Relaxed structures: SnSe on MgAl2S4

In the stack, the two sheets are strained by up to about 3% to share a cell.

The stack (Al22Mg11S44Se14Sn14), relaxed in r2SCAN+rVV10:
105
Lattice="9.8134 0 0 0.9569 13.2465 0 0 0 29.3578" pbc="T T F"
S 6.345 1.193 7.009
S 2.862 2.399 7.017
S 9.194 3.604 7.01
S 5.713 4.807 7.006
S 2.234 6.013 7.013
S 8.563 7.215 7.014
S 5.082 8.418 7.011
S 1.601 9.624 7.01
S 7.932 10.829 7.014
S 4.45 12.031 7.015
S 0.969 13.237 7.011
Al 2.113 0.398 7.961
Al 8.446 1.603 7.957
Al 4.967 2.807 7.955
Al 1.482 4.013 7.959
Al 7.813 5.214 7.96
Al 4.337 6.418 7.96
Al 0.852 7.626 7.96
Al 7.183 8.828 7.959
Al 3.703 10.029 7.96
Al 10.035 11.236 7.958
Al 6.552 12.441 7.961
S 2.093 0.414 10.115
S 8.433 1.613 10.112
S 4.954 2.82 10.11
S 1.454 4.023 10.114
S 7.795 5.225 10.115
S 4.317 6.432 10.116
S 0.832 7.641 10.114
S 7.157 8.838 10.115
S 3.688 10.042 10.115
S 10.018 11.249 10.112
S 6.533 12.464 10.115
Mg 0.001 0.001 11.506
Mg 6.349 1.215 11.493
Mg 2.855 2.414 11.471
Mg 9.169 3.603 11.51
Mg 5.702 4.816 11.493
Mg 2.211 6.01 11.473
Mg 8.545 7.231 11.482
Mg 5.063 8.426 11.509
Mg 1.597 9.638 11.493
Mg 7.915 10.834 11.471
Mg 4.437 12.051 11.485
S 4.24 0.801 12.868
S 0.762 2.001 12.871
S 7.084 3.205 12.879
S 3.602 4.405 12.874
S 9.933 5.612 12.876
S 6.458 6.813 12.88
S 2.965 8.008 12.879
S 9.303 9.226 12.872
S 5.822 10.431 12.87
S 2.347 11.63 12.867
S 8.67 12.824 12.865
Al 4.211 0.806 15.021
Al 0.737 2.018 15.025
Al 7.074 3.221 15.035
Al 3.59 4.42 15.03
Al 9.925 5.628 15.033
Al 6.442 6.826 15.036
Al 2.953 8.025 15.035
Al 9.284 9.238 15.028
Al 5.807 10.441 15.025
Al 2.323 11.632 15.021
Al 8.648 12.836 15.019
S 9.796 0.005 15.947
S 6.322 1.207 15.961
S 2.838 2.417 15.979
S 9.175 3.627 15.984
S 5.694 4.825 15.985
S 2.214 6.027 15.995
S 8.543 7.239 15.989
S 5.058 8.442 15.975
S 1.573 9.64 15.984
S 7.9 10.847 15.987
S 4.416 12.053 15.965
Sn 2.131 3.859 19.439
Sn 7.875 5.745 19.439
Sn 3.806 7.652 19.445
Sn 9.567 9.54 19.432
Sn 0.452 0.094 19.513
Sn 6.191 1.99 19.479
Sn 5.5 11.431 19.467
Se 3.047 1.199 19.678
Se 8.781 3.086 19.702
Se 4.694 4.994 19.687
Se 0.631 6.878 19.662
Se 6.389 8.76 19.671
Se 2.322 10.674 19.674
Se 8.068 12.577 19.662
Se 1.833 4.046 22.119
Se 7.575 5.936 22.117
Se 3.506 7.833 22.123
Se 9.251 9.73 22.109
Se 5.188 11.616 22.145
Se 0.161 0.257 22.196
Se 5.904 2.155 22.165
Sn 0.939 6.7 22.349
Sn 3.337 1.028 22.364
Sn 9.079 2.917 22.38
Sn 5.008 4.813 22.37
Sn 6.687 8.592 22.353
Sn 2.619 10.49 22.359
Sn 8.358 12.384 22.353
